Relaxed surfaces of YZn11 (I41/amd)

Miller indices refer to the conventional cell with roughly a = 10.4 Å, c = 6.7 Å. A slab's termination, or an adsorbate's site, needn't be the most stable one. Unless it was free, the lattice is the bulk crystal's, which may come from another functional.

A (210) slab (8 Y and 88 Zn atoms), relaxed in RPBE with the first 42 atoms held:
96
Lattice="6.8994 0 0 0 23.9566 0 0 0 24.8827" pbc="T T F"
Zn 2.241 6.17 10.988
Zn 1.209 18.148 10.988
Zn 5.691 0.144 11.062
Zn 3.966 2.215 11.1
Zn 4.659 12.122 11.062
Zn 6.383 14.193 11.1
Zn 1.725 3.593 11.243
Y 2.587 9.583 11.243
Zn 6.037 9.583 11.243
Zn 1.725 15.572 11.243
Y 0.862 21.561 11.243
Zn 4.312 21.561 11.243
Zn 6.383 4.972 11.387
Zn 4.659 7.043 11.425
Zn 3.966 16.951 11.387
Zn 5.691 19.022 11.425
Zn 1.209 1.017 11.499
Zn 2.241 12.995 11.499
Zn 3.966 4.536 12.26
Zn 6.383 16.514 12.26
Zn 3.45 0 12.441
Zn 0 11.978 12.441
Zn 0.516 7.442 12.622
Zn 2.934 19.421 12.622
Zn 4.659 10.961 13.384
Zn 5.691 22.94 13.384
Zn 1.209 4.935 13.458
Zn 2.934 7.006 13.495
Zn 2.241 16.913 13.458
Zn 0.516 18.984 13.495
Zn 2.587 2.396 13.639
Y 6.037 2.396 13.639
Zn 5.175 8.385 13.639
Zn 0.862 14.374 13.639
Y 4.312 14.374 13.639
Zn 5.175 20.363 13.639
Zn 0.516 9.764 13.783
Zn 2.241 11.835 13.82
Zn 2.934 21.742 13.783
Zn 1.209 23.813 13.82
Zn 5.691 5.808 13.895
Zn 4.659 17.787 13.895
Zn 6.579 3.045 7.731
Zn 2.819 9.906 8.186
Zn 0.654 21.906 8.205
Zn 4.627 1.514 8.484
Zn 2.353 7.269 8.562
Zn 5.697 13.438 8.623
Zn 1.144 19.248 8.575
Zn 0.311 0.498 8.693
Zn 1.166 4.86 8.666
Zn 5.191 10.811 8.697
Zn 5.174 22.809 8.723
Zn 2.185 2.389 8.785
Zn 0.366 9.233 8.754
Zn 3.128 12.423 8.775
Zn 1.24 14.346 8.813
Zn 2.284 16.737 8.775
Zn 5.633 20.152 8.843
Zn 3.116 21.22 8.789
Zn 4.753 8.183 8.865
Y 4.33 4.76 9.089
Y 6.107 16.764 9.155
Zn 0.675 11.717 9.526
Zn 2.773 23.737 9.491
Zn 3.563 18.868 9.689
Zn 6.82 6.938 9.772
Zn 3.848 14.724 9.896
Zn 6.393 2.621 10.373
Zn 2.943 9.358 14.51
Zn 0.398 21.211 14.986
Zn 3.37 5.04 15.11
Zn 0.114 17.067 15.194
Zn 4.125 0.261 15.357
Zn 6.223 12.198 15.391
Y 2.657 19.171 15.728
Y 0.88 7.218 15.794
Zn 1.304 3.795 16.017
Zn 2.183 15.783 16.04
Zn 3.816 2.746 16.129
Zn 5.634 9.589 16.097
Zn 6.565 14.715 16.094
Zn 5.733 19.198 16.107
Zn 4.689 21.589 16.07
Zn 6.578 23.512 16.108
Zn 1.741 1.168 16.185
Zn 4.615 7.118 16.217
Zn 3.76 11.48 16.19
Zn 1.724 13.126 16.16
Zn 5.803 4.709 16.321
Zn 4.593 16.687 16.307
Zn 2.247 22.497 16.26
Zn 1.177 10.464 16.398
Zn 6.269 2.073 16.697
Zn 4.104 14.029 16.678
Zn 3.13 8.933 17.151

A (210) slab with O added as an adsorbate (1 O, 8 Y and 88 Zn atoms), relaxed in RPBE with the first 69 atoms held:
97
Lattice="6.8994 0 0 0 23.9566 0 0 0 24.8827" pbc="T T F"
Zn 6.579 3.045 6.481
Zn 2.819 9.906 6.936
Zn 0.654 21.906 6.955
Zn 4.627 1.514 7.234
Zn 2.353 7.269 7.312
Zn 1.144 19.248 7.325
Zn 0.311 0.498 7.443
Zn 1.166 4.86 7.416
Zn 5.191 10.811 7.447
Zn 5.697 13.438 7.373
Zn 2.185 2.389 7.535
Zn 0.366 9.233 7.504
Zn 3.128 12.423 7.525
Zn 2.284 16.737 7.525
Zn 3.116 21.22 7.539
Zn 5.174 22.809 7.473
Zn 4.753 8.183 7.615
Zn 1.24 14.346 7.563
Zn 5.633 20.152 7.593
Y 4.33 4.76 7.839
Y 6.107 16.764 7.905
Zn 2.773 23.737 8.241
Zn 0.675 11.717 8.276
Zn 3.563 18.868 8.439
Zn 6.82 6.938 8.522
Zn 3.848 14.724 8.646
Zn 6.393 2.621 9.123
Zn 2.241 6.17 9.738
Zn 1.209 18.148 9.738
Zn 5.691 0.144 9.812
Zn 3.966 2.215 9.85
Zn 4.659 12.122 9.812
Zn 6.383 14.193 9.85
Zn 1.725 3.593 9.993
Y 2.587 9.583 9.993
Zn 6.037 9.583 9.993
Zn 1.725 15.572 9.993
Y 0.862 21.561 9.993
Zn 4.312 21.561 9.993
Zn 6.383 4.972 10.137
Zn 3.966 16.951 10.137
Zn 1.209 1.017 10.249
Zn 4.659 7.043 10.175
Zn 2.241 12.995 10.249
Zn 5.691 19.022 10.175
Zn 3.966 4.536 11.01
Zn 6.383 16.514 11.01
Zn 3.45 0 11.191
Zn 0 11.978 11.191
Zn 0.516 7.442 11.372
Zn 2.934 19.421 11.372
Zn 4.659 10.961 12.134
Zn 5.691 22.94 12.134
Zn 1.209 4.935 12.208
Zn 2.934 7.006 12.245
Zn 2.241 16.913 12.208
Zn 0.516 18.984 12.245
Zn 2.587 2.396 12.389
Y 6.037 2.396 12.389
Zn 5.175 8.385 12.389
Zn 0.862 14.374 12.389
Y 4.312 14.374 12.389
Zn 5.175 20.363 12.389
Zn 0.516 9.764 12.533
Zn 2.934 21.742 12.533
Zn 5.691 5.808 12.645
Zn 2.241 11.835 12.57
Zn 4.659 17.787 12.645
Zn 1.209 23.813 12.57
Zn 2.939 9.349 13.268
Zn 0.044 16.891 13.729
Zn 0.458 21.236 13.683
Zn 3.382 5.013 13.836
Zn 4.156 0.244 14.107
Zn 6.213 12.128 14.149
Y 0.881 7.172 14.55
Y 2.673 18.953 14.693
Zn 5.926 19.175 14.714
Zn 1.314 3.775 14.755
Zn 4.726 21.541 14.818
Zn 1.763 1.154 14.934
Zn 3.835 2.728 14.875
Zn 5.636 9.527 14.854
Zn 6.548 14.614 14.866
Zn 2.078 15.636 14.887
Zn 6.61 23.473 14.893
Zn 4.638 7.066 14.974
Zn 3.744 11.357 14.975
Zn 1.698 13.015 15.04
Zn 4.706 16.552 15.009
Zn 2.298 22.501 15.026
Zn 5.812 4.675 15.075
Zn 1.163 10.378 15.163
Zn 6.284 2.036 15.446
Zn 4.12 13.846 15.374
O 2.975 17.23 15.805
Zn 3.125 8.849 15.918

A (210) slab with O added as an adsorbate (1 O, 8 Y and 88 Zn atoms), relaxed in RPBE with the first 69 atoms held:
97
Lattice="6.8994 0 0 0 23.9566 0 0 0 24.8827" pbc="T T F"
Zn 6.579 3.045 6.481
Zn 2.819 9.906 6.936
Zn 0.654 21.906 6.955
Zn 4.627 1.514 7.234
Zn 2.353 7.269 7.312
Zn 1.144 19.248 7.325
Zn 0.311 0.498 7.443
Zn 1.166 4.86 7.416
Zn 5.191 10.811 7.447
Zn 5.697 13.438 7.373
Zn 2.185 2.389 7.535
Zn 0.366 9.233 7.504
Zn 3.128 12.423 7.525
Zn 2.284 16.737 7.525
Zn 3.116 21.22 7.539
Zn 5.174 22.809 7.473
Zn 4.753 8.183 7.615
Zn 1.24 14.346 7.563
Zn 5.633 20.152 7.593
Y 4.33 4.76 7.839
Y 6.107 16.764 7.905
Zn 2.773 23.737 8.241
Zn 0.675 11.717 8.276
Zn 3.563 18.868 8.439
Zn 6.82 6.938 8.522
Zn 3.848 14.724 8.646
Zn 6.393 2.621 9.123
Zn 2.241 6.17 9.738
Zn 1.209 18.148 9.738
Zn 5.691 0.144 9.812
Zn 3.966 2.215 9.85
Zn 4.659 12.122 9.812
Zn 6.383 14.193 9.85
Zn 1.725 3.593 9.993
Y 2.587 9.583 9.993
Zn 6.037 9.583 9.993
Zn 1.725 15.572 9.993
Y 0.862 21.561 9.993
Zn 4.312 21.561 9.993
Zn 6.383 4.972 10.137
Zn 3.966 16.951 10.137
Zn 1.209 1.017 10.249
Zn 4.659 7.043 10.175
Zn 2.241 12.995 10.249
Zn 5.691 19.022 10.175
Zn 3.966 4.536 11.01
Zn 6.383 16.514 11.01
Zn 3.45 0 11.191
Zn 0 11.978 11.191
Zn 0.516 7.442 11.372
Zn 2.934 19.421 11.372
Zn 4.659 10.961 12.134
Zn 5.691 22.94 12.134
Zn 1.209 4.935 12.208
Zn 2.934 7.006 12.245
Zn 2.241 16.913 12.208
Zn 0.516 18.984 12.245
Zn 2.587 2.396 12.389
Y 6.037 2.396 12.389
Zn 5.175 8.385 12.389
Zn 0.862 14.374 12.389
Y 4.312 14.374 12.389
Zn 5.175 20.363 12.389
Zn 0.516 9.764 12.533
Zn 2.934 21.742 12.533
Zn 5.691 5.808 12.645
Zn 2.241 11.835 12.57
Zn 4.659 17.787 12.645
Zn 1.209 23.813 12.57
Zn 2.936 9.357 13.194
Zn 3.486 4.887 13.689
Zn 0.411 21.221 13.72
Zn 0.112 17.089 13.93
Zn 4.135 0.25 14.092
Zn 6.308 12.261 14.059
Y 2.672 19.177 14.481
Zn 1.379 3.736 14.713
Y 1.202 7.152 14.831
Zn 5.796 9.568 14.843
Zn 1.794 13.259 14.84
Zn 2.221 15.89 14.796
Zn 4.707 21.598 14.823
Zn 3.855 2.708 14.939
Zn 3.877 11.638 14.853
Zn 6.585 14.765 14.879
Zn 5.744 19.223 14.861
Zn 6.596 23.502 14.869
Zn 1.778 1.126 14.973
Zn 1.255 10.644 15.039
Zn 2.267 22.482 15.014
Zn 5.879 4.659 15.051
Zn 4.64 16.762 15.135
Zn 4.82 7.037 15.286
Zn 6.32 2.052 15.464
Zn 4.134 14.167 15.487
Zn 3.36 9.314 15.822
O 2.897 7.407 16.025

A (210) slab with CO added as an adsorbate (1 C, 1 O, 8 Y and 88 Zn atoms), relaxed in RPBE with the first 69 atoms held:
98
Lattice="6.8994 0 0 0 23.9566 0 0 0 24.8827" pbc="T T F"
Zn 6.579 3.045 6.481
Zn 2.819 9.906 6.936
Zn 0.654 21.906 6.955
Zn 4.627 1.514 7.234
Zn 2.353 7.269 7.312
Zn 1.144 19.248 7.325
Zn 0.311 0.498 7.443
Zn 1.166 4.86 7.416
Zn 5.191 10.811 7.447
Zn 5.697 13.438 7.373
Zn 2.185 2.389 7.535
Zn 0.366 9.233 7.504
Zn 3.128 12.423 7.525
Zn 2.284 16.737 7.525
Zn 3.116 21.22 7.539
Zn 5.174 22.809 7.473
Zn 4.753 8.183 7.615
Zn 1.24 14.346 7.563
Zn 5.633 20.152 7.593
Y 4.33 4.76 7.839
Y 6.107 16.764 7.905
Zn 2.773 23.737 8.241
Zn 0.675 11.717 8.276
Zn 3.563 18.868 8.439
Zn 6.82 6.938 8.522
Zn 3.848 14.724 8.646
Zn 6.393 2.621 9.123
Zn 2.241 6.17 9.738
Zn 1.209 18.148 9.738
Zn 5.691 0.144 9.812
Zn 3.966 2.215 9.85
Zn 4.659 12.122 9.812
Zn 6.383 14.193 9.85
Zn 1.725 3.593 9.993
Y 2.587 9.583 9.993
Zn 6.037 9.583 9.993
Zn 1.725 15.572 9.993
Y 0.862 21.561 9.993
Zn 4.312 21.561 9.993
Zn 6.383 4.972 10.137
Zn 3.966 16.951 10.137
Zn 1.209 1.017 10.249
Zn 4.659 7.043 10.175
Zn 2.241 12.995 10.249
Zn 5.691 19.022 10.175
Zn 3.966 4.536 11.01
Zn 6.383 16.514 11.01
Zn 3.45 0 11.191
Zn 0 11.978 11.191
Zn 0.516 7.442 11.372
Zn 2.934 19.421 11.372
Zn 4.659 10.961 12.134
Zn 5.691 22.94 12.134
Zn 1.209 4.935 12.208
Zn 2.934 7.006 12.245
Zn 2.241 16.913 12.208
Zn 0.516 18.984 12.245
Zn 2.587 2.396 12.389
Y 6.037 2.396 12.389
Zn 5.175 8.385 12.389
Zn 0.862 14.374 12.389
Y 4.312 14.374 12.389
Zn 5.175 20.363 12.389
Zn 0.516 9.764 12.533
Zn 2.934 21.742 12.533
Zn 5.691 5.808 12.645
Zn 2.241 11.835 12.57
Zn 4.659 17.787 12.645
Zn 1.209 23.813 12.57
Zn 2.944 9.361 13.263
Zn 0.415 21.226 13.706
Zn 3.374 5.05 13.868
Zn 0.101 17.042 13.908
Zn 4.13 0.26 14.112
Zn 6.221 12.196 14.144
Y 0.881 7.215 14.546
Y 2.674 19.164 14.555
Zn 1.303 3.791 14.752
Zn 5.632 9.59 14.829
Zn 6.564 14.707 14.85
Zn 2.184 15.764 14.757
Zn 5.757 19.192 14.842
Zn 4.703 21.596 14.82
Zn 1.744 1.166 14.927
Zn 3.822 2.747 14.864
Zn 3.761 11.471 14.946
Zn 1.723 13.118 14.91
Zn 6.583 23.507 14.862
Zn 4.633 7.113 14.986
Zn 2.257 22.499 15.02
Zn 5.805 4.711 15.079
Zn 1.177 10.466 15.134
Zn 4.599 16.677 15.055
Zn 6.273 2.068 15.445
Zn 4.105 14.012 15.431
Zn 3.123 8.92 15.905
C 3.08 19.218 16.991
O 3.264 19.247 18.129
